Relaxed structures from a DFT study of the reaction N-AlMe(OiPr)* + NH2 → N-AlMe(OCMe2)* + NH3 (hydrogen abstraction by a radical; following N-H* + AlMe2(OiPr) → N-AlMe(OiPr)* + CH4; the grafted Al is bonded to one N and one NH2 of the surface) on AlN(10-10), with one NH2 on each top Al and one H on each top N

They can include metastable forms, forms that only their symmetry keeps from distorting, and reference structures, such as a clean host or a free molecule. Many lattices were held, and may come from another functional. Learned potentials proposed many of the starting structures, and made any amorphous part.

A slab (49 Al, 4 C, 47 H, 61 N and 1 O atoms, net moment 1 μB), relaxed in r2SCAN+rVV10 with the first 72 atoms held:
162
Lattice="10.556 0 0 -4.6852 8.7729 0 0 0 30" pbc="T T F"
H 1.182 0.505 6
H 3.92 1.971 6
H 6.657 3.428 6
H -1.161 4.895 6
H 1.577 6.352 6
H 4.315 7.818 6
H 2.739 0.37 6.476
H 5.476 1.83 6.475
H 8.215 3.294 6.476
H 0.396 4.754 6.476
H 3.135 6.218 6.476
H 5.872 7.679 6.476
N 1.778 0.233 6.77
N 4.515 1.695 6.77
N 7.253 3.156 6.77
N -0.566 4.62 6.77
N 2.173 6.081 6.771
N 4.91 7.544 6.77
H 8.093 1.277 7.665
H 0.274 2.738 7.665
H 3.012 4.201 7.665
H 5.75 5.662 7.665
H -2.068 7.125 7.665
H 0.67 8.586 7.665
Al 1.391 0.721 8.49
Al 4.128 2.183 8.49
Al 6.866 3.645 8.49
Al -0.952 5.107 8.49
Al 1.786 6.569 8.49
Al 4.524 8.031 8.49
N 8.298 0.921 8.608
N 0.48 2.384 8.607
N 3.218 3.846 8.607
N 5.956 5.308 8.607
N -1.863 6.77 8.607
N 0.875 8.232 8.607
N 3.023 0.95 9.423
N 5.761 2.412 9.423
N -2.057 3.875 9.423
N 0.681 5.337 9.423
N 3.418 6.799 9.423
N -4.4 8.261 9.423
Al 6.633 0.752 9.457
Al 9.371 2.214 9.457
Al 1.553 3.676 9.457
Al 4.29 5.138 9.457
Al 7.028 6.6 9.457
Al -0.79 8.062 9.457
Al 0.003 0.001 11.213
N 6.924 0.212 11.232
Al 2.741 1.463 11.213
N -0.894 1.674 11.232
Al 5.479 2.925 11.213
N 1.844 3.136 11.232
Al -2.339 4.387 11.213
N 4.581 4.598 11.232
Al 0.398 5.849 11.213
N -3.237 6.06 11.232
Al 3.136 7.311 11.213
N -0.499 7.522 11.232
Al 5.278 0.001 12.131
N 1.648 0.214 12.116
Al 8.016 1.463 12.131
N 4.386 1.676 12.116
Al 0.198 2.925 12.131
N 7.124 3.138 12.116
Al 2.936 4.387 12.131
N -0.694 4.6 12.116
Al 5.673 5.849 12.131
N 2.043 6.062 12.116
Al -2.145 7.311 12.131
N 4.781 7.524 12.116
Al 1.377 0.736 13.908
N 8.293 0.945 13.92
Al 4.108 2.193 13.91
N 0.477 2.405 13.916
Al 6.841 3.654 13.908
N 3.215 3.866 13.919
Al -0.975 5.118 13.905
N 5.952 5.329 13.915
Al 1.765 6.579 13.9
N -1.866 6.794 13.92
Al 4.504 8.045 13.902
N 0.87 8.254 13.918
Al 6.643 0.736 14.817
N 3.02 0.948 14.822
Al -1.169 2.199 14.817
N 5.747 2.406 14.816
Al 1.569 3.649 14.816
N 8.485 3.867 14.801
Al 4.312 5.114 14.815
N 0.675 5.327 14.795
Al -3.515 6.58 14.815
N 3.413 6.788 14.792
Al -0.775 8.047 14.82
N -4.401 8.257 14.794
Al -0.005 0.034 16.561
N 6.918 0.223 16.602
Al 2.773 1.479 16.619
N -0.876 1.688 16.604
Al 5.45 2.911 16.612
N 1.855 3.124 16.606
Al 8.191 4.408 16.578
N 4.593 4.592 16.608
Al 0.382 5.877 16.566
N 7.301 6.061 16.605
Al 3.112 7.34 16.558
N -0.501 7.537 16.608
N 1.659 0.184 17.43
N 7.135 3.112 17.426
N -0.689 4.584 17.393
N 2.058 6.032 17.403
N 4.778 7.533 17.385
Al 5.284 0.001 17.542
Al 8.043 1.438 17.523
Al 0.212 2.938 17.532
Al 2.944 4.379 17.478
Al 5.656 5.867 17.526
Al -2.13 7.267 17.529
N 4.387 1.679 17.568
H -0.91 5.004 18.316
H 1.819 6.426 18.33
H 4.545 7.888 18.326
H 1.494 0.454 18.402
H 6.952 3.325 18.414
N 8.409 0.889 19.237
N -1.824 6.618 19.2
N 1.044 8.161 19.202
N 0.48 2.715 19.323
N 3.266 3.869 19.263
N 5.661 5.623 19.333
Al 4.183 2.168 19.405
H 2.002 8.352 19.481
H 9.31 1.229 19.567
H 2.365 3.822 19.745
H 3.861 4.605 19.667
H 1.018 2.022 19.824
H 6.02 4.813 19.819
H -2.609 6.297 19.753
H -1.099 6.957 19.815
H 7.731 1.141 19.949
H 5.722 6.428 19.944
H -0.151 3.155 19.982
H 0.491 8.167 20.049
O 5.767 2.652 20.057
H 2.432 0.309 20.192
H 8.191 3.285 20.52
C 3.124 1.035 20.634
H 3.78 0.438 21.281
H 2.537 1.671 21.312
C 6.261 2.799 21.314
C 7.588 3.48 21.411
H 7.486 4.577 21.51
H 2.226 7.793 21.884
H 6.383 0.56 21.988
H 8.145 3.144 22.291
H 4.765 3.979 22.317
N 1.516 8.38 22.312
C 5.292 3.013 22.431
H 4.529 2.233 22.475
H 1.701 8.375 23.31
H 5.812 3.04 23.392

A slab (49 Al, 4 C, 44 H, 60 N and 1 O atoms, net moment 1 μB), relaxed in r2SCAN+rVV10 with the first 72 atoms held:
158
Lattice="10.556 0 0 -4.6852 8.7729 0 0 0 30" pbc="T T F"
H 1.182 0.505 6
H 3.92 1.971 6
H 6.657 3.428 6
H -1.161 4.895 6
H 1.577 6.352 6
H 4.315 7.818 6
H 2.739 0.37 6.476
H 5.476 1.83 6.475
H 8.215 3.294 6.476
H 0.396 4.754 6.476
H 3.135 6.218 6.476
H 5.872 7.679 6.476
N 1.778 0.233 6.77
N 4.515 1.695 6.77
N 7.253 3.156 6.77
N -0.566 4.62 6.77
N 2.173 6.081 6.771
N 4.91 7.544 6.77
H 8.093 1.277 7.665
H 0.274 2.738 7.665
H 3.012 4.201 7.665
H 5.75 5.662 7.665
H -2.068 7.125 7.665
H 0.67 8.586 7.665
Al 1.391 0.721 8.49
Al 4.128 2.183 8.49
Al 6.866 3.645 8.49
Al -0.952 5.107 8.49
Al 1.786 6.569 8.49
Al 4.524 8.031 8.49
N 8.298 0.921 8.608
N 0.48 2.384 8.607
N 3.218 3.846 8.607
N 5.956 5.308 8.607
N -1.863 6.77 8.607
N 0.875 8.232 8.607
N 3.023 0.95 9.423
N 5.761 2.412 9.423
N -2.057 3.875 9.423
N 0.681 5.337 9.423
N 3.418 6.799 9.423
N -4.4 8.261 9.423
Al 6.633 0.752 9.457
Al 9.371 2.214 9.457
Al 1.553 3.676 9.457
Al 4.29 5.138 9.457
Al 7.028 6.6 9.457
Al -0.79 8.062 9.457
Al 0.003 0.001 11.213
N 6.924 0.212 11.232
Al 2.741 1.463 11.213
N -0.894 1.674 11.232
Al 5.479 2.925 11.213
N 1.844 3.136 11.232
Al -2.339 4.387 11.213
N 4.581 4.598 11.232
Al 0.398 5.849 11.213
N -3.237 6.06 11.232
Al 3.136 7.311 11.213
N -0.499 7.522 11.232
Al 5.278 0.001 12.131
N 1.648 0.214 12.116
Al 8.016 1.463 12.131
N 4.386 1.676 12.116
Al 0.198 2.925 12.131
N 7.124 3.138 12.116
Al 2.936 4.387 12.131
N -0.694 4.6 12.116
Al 5.673 5.849 12.131
N 2.043 6.062 12.116
Al -2.145 7.311 12.131
N 4.781 7.524 12.116
Al 1.377 0.736 13.908
N 8.293 0.945 13.921
Al 4.108 2.193 13.91
N 0.477 2.406 13.916
Al 6.841 3.654 13.908
N 3.215 3.866 13.919
Al -0.975 5.118 13.905
N 5.952 5.329 13.915
Al 1.765 6.58 13.9
N -1.865 6.794 13.92
Al 4.504 8.045 13.903
N 0.87 8.255 13.918
Al 6.643 0.736 14.817
N 3.02 0.948 14.823
Al -1.169 2.2 14.816
N 5.747 2.407 14.816
Al 1.569 3.649 14.816
N 8.485 3.868 14.8
Al 4.312 5.115 14.814
N 0.676 5.327 14.795
Al -3.515 6.58 14.814
N 3.413 6.788 14.792
Al -0.775 8.047 14.82
N -4.401 8.257 14.794
Al -0.004 0.034 16.561
N 6.917 0.223 16.603
Al 2.775 1.48 16.621
N -0.875 1.688 16.603
Al 5.451 2.913 16.612
N 1.856 3.125 16.606
Al 8.191 4.408 16.578
N 4.593 4.594 16.607
Al 0.381 5.878 16.566
N 7.301 6.061 16.602
Al 3.112 7.342 16.558
N -0.5 7.538 16.609
N 1.66 0.183 17.434
N 7.137 3.113 17.425
N -0.688 4.583 17.391
N 2.057 6.036 17.405
N 4.778 7.533 17.381
Al 5.285 0.003 17.544
Al 8.043 1.438 17.523
Al 0.212 2.937 17.53
Al 2.944 4.382 17.477
Al 5.657 5.869 17.526
Al -2.13 7.265 17.527
N 4.388 1.682 17.569
H -0.914 4.997 18.314
H 1.82 6.415 18.338
H 4.543 7.893 18.321
H 1.495 0.451 18.406
H 6.951 3.319 18.415
N 8.409 0.876 19.23
N -1.819 6.62 19.197
N 1.007 8.154 19.219
N 0.484 2.718 19.322
N 3.261 3.876 19.262
N 5.664 5.636 19.331
Al 4.196 2.19 19.403
H 1.952 8.333 19.544
H 9.308 1.209 19.57
H 2.357 3.821 19.738
H 3.849 4.614 19.672
H 1.009 2.01 19.818
H 6.036 4.837 19.824
H -2.589 6.315 19.778
H -1.036 6.895 19.772
H 7.729 1.102 19.948
H 5.689 6.443 19.941
O 5.784 2.666 20.036
H -0.164 3.137 19.978
H 0.397 8.266 20.017
H 2.555 0.242 20.223
H 8.215 3.17 20.585
C 3.163 1.046 20.65
H 2.502 1.663 21.274
C 6.22 2.889 21.309
H 3.839 0.547 21.358
C 7.587 3.48 21.424
H 7.566 4.587 21.43
H 4.831 4.313 22.137
C 5.215 3.293 22.335
H 4.353 2.624 22.364
H 8.075 3.178 22.357
H 5.666 3.312 23.33
